Relaxed crystal structures

CuBe2GaTe4 (I-4), relaxed in r2SCANh:
{"group": "I-4", "cell": {"a": 5.834, "c": 11.632}, "sites": [["Be", "2a", 0, 0, 0], ["Be", "2c", 0, 0.5, 0.25], ["Cu", "2b", 0, 0, 0.5], ["Ga", "2d", 0, 0.5, 0.75], ["Te", "8g", 0.2709, 0.2456, 0.6218]]}

CuBe2GaTe4 (I-42m), relaxed in r2SCANh:
{"group": "I-42m", "cell": {"a": 5.836, "c": 11.669}, "sites": [["Cu", "2a", 0, 0, 0], ["Be", "4d", 0, 0.5, 0.25], ["Ga", "2b", 0, 0, 0.5], ["Te", "8i", 0.2455, 0.2455, 0.1334]]}
